Relaxed structures from a DFT study of Ru(EtCp) adsorbed on Ru(10-11)

They can include metastable forms and reference structures, such as a clean host or a free molecule. Learned potentials proposed many of the starting structures, and made any amorphous part.

A slab (C7H9Ru57), relaxed in rev-vdW-DF2 with the first 28 atoms held:
73
Lattice="9.7555 0 0 -4.8777 9.4871 0 0 0 25" pbc="T T F"
Ru 3.493 0 6
Ru 8.371 1.355 6
Ru 3.493 2.711 6
Ru -1.385 4.066 6
Ru 3.493 5.421 6
Ru -1.385 6.777 6
Ru 3.493 8.132 6
Ru 0.866 0 6.343
Ru 5.743 1.355 6.343
Ru 0.866 2.711 6.343
Ru 5.744 4.066 6.343
Ru 0.866 5.421 6.343
Ru 5.744 6.777 6.343
Ru 0.866 8.132 6.343
Ru 7.241 0 8.058
Ru 2.363 1.355 8.058
Ru 7.241 2.711 8.058
Ru 2.363 4.066 8.058
Ru -2.515 5.421 8.058
Ru 2.363 6.777 8.058
Ru -2.515 8.132 8.058
Ru 4.614 0 8.401
Ru -0.264 1.355 8.401
Ru 4.614 2.711 8.401
Ru -0.264 4.066 8.401
Ru 4.614 5.421 8.401
Ru -0.264 6.777 8.401
Ru 4.614 8.132 8.401
Ru 1.228 0.013 10.149
Ru 1.227 2.713 10.148
Ru 6.112 4.079 10.123
Ru 1.238 8.131 10.12
Ru 6.113 1.362 10.169
Ru 1.215 5.425 10.151
Ru 6.094 6.79 10.15
Ru 8.356 0.001 10.484
Ru 3.484 1.361 10.505
Ru -1.4 2.721 10.481
Ru 3.481 4.06 10.492
Ru -1.407 5.436 10.484
Ru 3.474 6.773 10.484
Ru -1.396 8.146 10.487
Ru 0.157 1.359 12.135
Ru 0.118 4.075 12.144
Ru 5.006 5.429 12.144
Ru 0.13 6.783 12.144
Ru 4.997 8.132 12.144
Ru 5.02 0.017 12.195
Ru 5.012 2.703 12.202
Ru 7.274 1.366 12.445
Ru 7.201 4.079 12.416
Ru 2.331 5.434 12.423
Ru -2.542 6.776 12.423
Ru 2.328 8.133 12.416
Ru 2.353 2.797 12.485
Ru -2.521 9.41 12.489
Ru 3.713 1.346 14.003
H 7.331 1.679 14.639
H 1.48 8.834 15.221
H 8.445 0.614 15.547
C 7.49 1.151 15.613
H 5.381 3.047 15.842
C 3.729 0.125 15.91
C 6.338 0.204 15.919
C 4.977 0.835 15.875
C 4.663 2.232 15.893
H -1.255 8.53 15.9
H 1.601 0.847 16.012
C 2.663 1.077 15.974
C 3.242 2.384 15.956
H 2.702 3.327 15.98
H 7.586 1.952 16.363
H 1.605 9.263 16.928

A slab (C7H9Ru57), relaxed in rev-vdW-DF2 with the first 28 atoms held:
73
Lattice="9.7555 0 0 -4.8777 9.4871 0 0 0 25" pbc="T T F"
Ru 3.493 0 6
Ru 8.371 1.355 6
Ru 3.493 2.711 6
Ru -1.385 4.066 6
Ru 3.493 5.421 6
Ru -1.385 6.777 6
Ru 3.493 8.132 6
Ru 0.866 0 6.343
Ru 5.743 1.355 6.343
Ru 0.866 2.711 6.343
Ru 5.744 4.066 6.343
Ru 0.866 5.421 6.343
Ru 5.744 6.777 6.343
Ru 0.866 8.132 6.343
Ru 7.241 0 8.058
Ru 2.363 1.355 8.058
Ru 7.241 2.711 8.058
Ru 2.363 4.066 8.058
Ru -2.515 5.421 8.058
Ru 2.363 6.777 8.058
Ru -2.515 8.132 8.058
Ru 4.614 0 8.401
Ru -0.264 1.355 8.401
Ru 4.614 2.711 8.401
Ru -0.264 4.066 8.401
Ru 4.614 5.421 8.401
Ru -0.264 6.777 8.401
Ru 4.614 8.132 8.401
Ru 1.224 0.013 10.143
Ru 1.226 2.713 10.148
Ru 6.111 4.079 10.125
Ru 1.238 8.131 10.122
Ru 6.109 1.361 10.163
Ru 1.216 5.424 10.151
Ru 6.097 6.789 10.154
Ru 8.355 0.003 10.483
Ru 3.477 1.359 10.505
Ru 8.354 2.72 10.483
Ru 3.479 4.058 10.493
Ru -1.407 5.436 10.486
Ru 3.476 6.771 10.484
Ru -1.398 8.147 10.488
Ru 0.147 1.361 12.141
Ru 0.117 4.076 12.146
Ru 5.007 5.426 12.142
Ru 0.138 6.785 12.14
Ru 4.994 8.132 12.142
Ru 5.024 0.014 12.197
Ru 5.012 2.701 12.201
Ru 7.264 1.363 12.435
Ru 7.202 4.068 12.419
Ru 2.333 5.434 12.424
Ru -2.539 6.777 12.432
Ru 2.333 8.14 12.419
Ru 2.351 2.799 12.484
Ru -2.531 9.42 12.482
Ru 3.711 1.324 13.999
H -2.394 7.474 14.797
H 0.098 7.779 15.226
H 6.137 0.813 15.691
C 5.08 1.046 15.795
H 5.056 3.293 15.797
H -1.697 6.174 15.803
C -1.926 7.248 15.779
C 4.024 0.077 15.895
C 4.512 2.355 15.865
C 2.795 0.812 16.002
C 3.096 2.212 15.985
H 2.373 3.021 16.043
C -0.661 8.077 15.971
H 1.801 0.379 16.079
H -2.684 7.456 16.55
H -0.223 7.846 16.961

A slab (C7H9Ru57), relaxed in rev-vdW-DF2 with the first 28 atoms held:
73
Lattice="9.7555 0 0 -4.8777 9.4871 0 0 0 25" pbc="T T F"
Ru 3.493 0 6
Ru 8.371 1.355 6
Ru 3.493 2.711 6
Ru -1.385 4.066 6
Ru 3.493 5.421 6
Ru -1.385 6.777 6
Ru 3.493 8.132 6
Ru 0.866 0 6.343
Ru 5.743 1.355 6.343
Ru 0.866 2.711 6.343
Ru 5.744 4.066 6.343
Ru 0.866 5.421 6.343
Ru 5.744 6.777 6.343
Ru 0.866 8.132 6.343
Ru 7.241 0 8.058
Ru 2.363 1.355 8.058
Ru 7.241 2.711 8.058
Ru 2.363 4.066 8.058
Ru -2.515 5.421 8.058
Ru 2.363 6.777 8.058
Ru -2.515 8.132 8.058
Ru 4.614 0 8.401
Ru -0.264 1.355 8.401
Ru 4.614 2.711 8.401
Ru -0.264 4.066 8.401
Ru 4.614 5.421 8.401
Ru -0.264 6.777 8.401
Ru 4.614 8.132 8.401
Ru 1.226 0.003 10.146
Ru 6.112 1.369 10.124
Ru 1.238 5.421 10.123
Ru 6.103 6.79 10.145
Ru 1.216 2.713 10.151
Ru 6.098 4.078 10.155
Ru 1.232 8.136 10.163
Ru 8.356 0.009 10.483
Ru 3.48 1.348 10.492
Ru 8.35 2.725 10.483
Ru 3.476 4.061 10.485
Ru -1.397 5.437 10.488
Ru 3.477 6.779 10.483
Ru -1.399 8.136 10.503
Ru 0.117 1.366 12.145
Ru 5.006 2.716 12.143
Ru 0.14 4.074 12.139
Ru 4.995 5.421 12.143
Ru 5.026 8.137 12.14
Ru 0.139 6.793 12.201
Ru 0.144 9.48 12.198
Ru 7.204 1.361 12.419
Ru 2.333 2.723 12.424
Ru 7.218 4.066 12.429
Ru 2.332 5.431 12.421
Ru 2.388 8.138 12.436
Ru 2.353 0.085 12.485
Ru -2.531 6.707 12.477
Ru -1.168 8.134 13.999
H -1.615 4.568 14.714
H 6.231 6.032 15.565
H 1.153 8.853 15.739
C -1.951 4.559 15.773
H 0.364 6.272 15.795
C 0.129 8.501 15.829
H 3.818 0.924 15.896
H 7.093 3.73 15.895
C -0.292 7.136 15.865
C -1.04 9.324 15.91
C -1.721 7.097 15.967
C -2.176 8.46 15.988
C -2.597 5.889 16.146
H -3.216 8.774 16.055
H -1.063 4.34 16.385
H -2.906 5.857 17.208

A slab (C7H9Ru57), relaxed in rev-vdW-DF2 with the first 28 atoms held:
73
Lattice="9.7555 0 0 -4.8777 9.4871 0 0 0 25" pbc="T T F"
Ru 3.493 0 6
Ru 8.371 1.355 6
Ru 3.493 2.711 6
Ru -1.385 4.066 6
Ru 3.493 5.421 6
Ru -1.385 6.777 6
Ru 3.493 8.132 6
Ru 0.866 0 6.343
Ru 5.743 1.355 6.343
Ru 0.866 2.711 6.343
Ru 5.744 4.066 6.343
Ru 0.866 5.421 6.343
Ru 5.744 6.777 6.343
Ru 0.866 8.132 6.343
Ru 7.241 0 8.058
Ru 2.363 1.355 8.058
Ru 7.241 2.711 8.058
Ru 2.363 4.066 8.058
Ru -2.515 5.421 8.058
Ru 2.363 6.777 8.058
Ru -2.515 8.132 8.058
Ru 4.614 0 8.401
Ru -0.264 1.355 8.401
Ru 4.614 2.711 8.401
Ru -0.264 4.066 8.401
Ru 4.614 5.421 8.401
Ru -0.264 6.777 8.401
Ru 4.614 8.132 8.401
Ru 1.237 2.71 10.122
Ru 6.103 4.08 10.149
Ru 6.105 6.778 10.149
Ru 1.234 8.146 10.124
Ru 1.214 0.004 10.152
Ru 6.095 1.369 10.151
Ru 1.233 5.427 10.165
Ru 8.349 0.015 10.484
Ru 3.473 1.352 10.484
Ru -1.398 2.724 10.488
Ru 3.477 4.067 10.486
Ru -1.398 5.425 10.504
Ru 3.477 6.786 10.485
Ru -1.4 8.128 10.489
Ru 5.008 0.006 12.142
Ru 0.131 1.363 12.144
Ru 4.998 2.712 12.146
Ru 5.032 5.424 12.141
Ru 4.995 8.142 12.146
Ru 0.143 4.084 12.194
Ru 0.136 6.772 12.189
Ru 2.332 0.012 12.423
Ru 7.213 1.356 12.425
Ru 2.329 2.712 12.415
Ru 2.396 5.434 12.446
Ru 2.327 8.146 12.417
Ru 7.232 3.993 12.495
Ru -2.527 6.862 12.483
Ru -1.153 5.412 13.994
H 2.221 5.753 14.729
H 2.046 4.071 15.296
C 1.846 5.119 15.573
H 0.153 7.562 15.639
C 0.37 5.325 15.715
C -0.311 6.587 15.768
H -0.425 3.233 15.901
C -0.619 4.303 15.904
C -1.702 6.345 15.985
C -1.895 4.929 16.068
H -2.478 7.103 16.061
H 6.913 4.42 16.22
H 3.712 5.342 16.666
C 2.636 5.5 16.829
H 2.481 6.558 17.088
H 2.323 4.89 17.689
